Relaxed point defects in Pd5Se4 (P21/c)

Each is one defect in a periodic cell, named by the atoms that it adds and removes. Nearby atoms may have rearranged, and its site needn't be the most stable one. Unless it was free, the lattice is the bulk crystal's, which may come from another functional.

One Pd vacancy (Pd39Se32), relaxed in r2SCAN:
71
Lattice="6.6829 -9.2662 -0.0421 0 -18.5324 0 -17.697 18.5324 -10.8258" pbc="T T T"
Pd -11.04 -4.61 -10.86
Pd -15.597 -1.481 -10.805
Pd -15.536 3.13 -10.813
Pd -15.489 7.747 -10.81
Pd -15.472 12.358 -10.806
Se -11.8 7.674 -9.576
Se -11.921 -6.303 -9.362
Se -11.918 -1.685 -9.376
Se -11.901 2.928 -9.381
Se -14.626 0.208 -9.272
Se -14.595 4.854 -9.273
Se -14.553 9.479 -9.296
Se -14.611 14.108 -9.263
Pd -9.941 -7.684 -8.984
Pd -9.921 -3.055 -8.953
Pd -9.901 1.555 -8.963
Pd -9.945 6.191 -8.951
Pd -6.61 -5.401 -7.355
Pd -6.578 -0.788 -7.396
Pd -6.614 -10.022 -7.349
Pd -6.604 3.88 -7.345
Se -8.62 -6.756 -7
Se -8.597 -2.102 -6.989
Se -8.609 2.517 -6.993
Se -8.612 7.142 -6.984
Se -4.627 -13.248 -6.916
Se -4.621 -8.643 -6.923
Se -4.63 -4.006 -6.942
Se -11.285 9.869 -6.924
Pd -7.705 -8.474 -5.453
Pd -7.698 -3.85 -5.452
Pd -7.693 0.779 -5.474
Pd -5.496 2.295 -5.455
Pd -3.319 -14.681 -5.421
Pd -5.519 -11.561 -5.413
Pd -3.321 -10.045 -5.394
Pd -5.505 -6.947 -5.426
Pd -3.316 -5.416 -5.416
Pd -5.509 -2.319 -5.442
Pd -3.309 -0.792 -5.415
Pd -7.695 5.415 -5.447
Se -6.387 3.981 -3.952
Se 0.27 -19.136 -3.944
Se -2.402 -16.408 -3.884
Se -2.405 -11.784 -3.875
Se -2.418 -7.164 -3.879
Se -6.384 -5.26 -3.926
Se -2.394 -2.511 -3.868
Se -6.393 -0.624 -3.945
Pd -4.41 -13.146 -3.523
Pd -4.436 -8.478 -3.472
Pd -4.404 -3.866 -3.513
Pd -4.4 0.756 -3.519
Pd -1.069 -15.457 -1.917
Pd -1.113 -10.821 -1.905
Pd -1.094 -6.211 -1.915
Pd -1.073 -1.582 -1.884
Se 3.597 -23.374 -1.605
Se 3.539 -18.745 -1.572
Se 3.581 -14.12 -1.595
Se 3.612 -9.474 -1.596
Se 0.887 -12.194 -1.487
Se 0.904 -7.581 -1.492
Se 0.906 -2.964 -1.506
Se 0.786 -16.941 -1.292
Pd 4.458 -21.624 -0.062
Pd 4.475 -17.013 -0.058
Pd 4.522 -12.396 -0.055
Pd 4.583 -7.785 -0.063
Pd 0 -9.266 0
Pd 0.026 -4.656 -0.008

One Se vacancy (Pd40Se31), relaxed in r2SCAN:
71
Lattice="6.6829 -9.2662 -0.0421 0 -18.5324 0 -17.697 18.5324 -10.8258" pbc="T T T"
Pd -11.073 9.213 -10.86
Pd -15.511 -1.506 -10.766
Pd -15.573 3.043 -10.806
Pd -13.286 6.079 -10.831
Pd -15.521 7.748 -10.805
Pd -15.507 12.388 -10.797
Se -11.952 -6.314 -9.387
Se -11.926 -1.66 -9.391
Se -11.919 2.959 -9.361
Se -11.961 7.52 -9.356
Se -14.599 9.485 -9.268
Se -14.601 14.129 -9.272
Se -14.657 0.284 -9.19
Se -14.722 4.711 -9.19
Pd -10.008 -7.693 -8.952
Pd -9.956 -3.053 -8.975
Pd -9.925 1.577 -8.949
Pd -9.936 6.191 -8.941
Pd -6.608 -10.037 -7.356
Pd -6.544 -5.331 -7.39
Pd -6.538 -0.717 -7.339
Pd -6.596 3.896 -7.349
Se -8.574 -2.077 -7.017
Se -8.593 2.529 -6.98
Se -8.62 7.138 -6.978
Se -4.589 -13.275 -6.935
Se -4.621 -8.645 -6.938
Se -4.576 -4.034 -6.862
Se -11.181 9.962 -6.882
Pd -7.708 -8.51 -5.481
Pd -7.705 -3.84 -5.494
Pd -7.669 0.803 -5.461
Pd -3.292 -14.686 -5.445
Pd -5.496 -11.575 -5.44
Pd -3.298 -10.05 -5.42
Pd -5.503 -6.954 -5.445
Pd -3.281 -5.438 -5.367
Pd -5.492 -2.323 -5.423
Pd -3.295 -0.796 -5.394
Pd -5.474 2.354 -5.433
Pd -7.688 5.421 -5.444
Se -2.387 -16.414 -4.001
Se -6.42 -9.894 -3.967
Se -6.433 -5.266 -3.973
Se -2.403 -11.782 -3.887
Se -2.407 -7.2 -3.858
Se -6.384 -0.615 -3.948
Se -6.411 4.005 -3.923
Se -2.416 -2.549 -3.849
Pd -4.418 -13.142 -3.516
Pd -4.436 -8.541 -3.516
Pd -4.431 -3.902 -3.508
Pd -4.392 0.776 -3.543
Pd -1.111 -15.474 -1.951
Pd -1.102 -10.814 -1.917
Pd -1.101 -6.207 -1.904
Pd -1.131 -1.605 -1.868
Se 3.589 -23.372 -1.602
Se 3.569 -18.738 -1.568
Se 3.544 -14.159 -1.578
Se 3.572 -9.476 -1.609
Se 0.836 -16.899 -1.509
Se 0.884 -12.208 -1.495
Se 0.908 -7.559 -1.498
Se 0.912 -2.926 -1.492
Pd 4.484 -21.625 -0.073
Pd 4.465 -7.739 -0.083
Pd 4.47 -16.993 -0.041
Pd -0.024 -13.905 -0.017
Pd 6.675 -13.896 -0.046
Pd -0.01 -9.239 -0.01
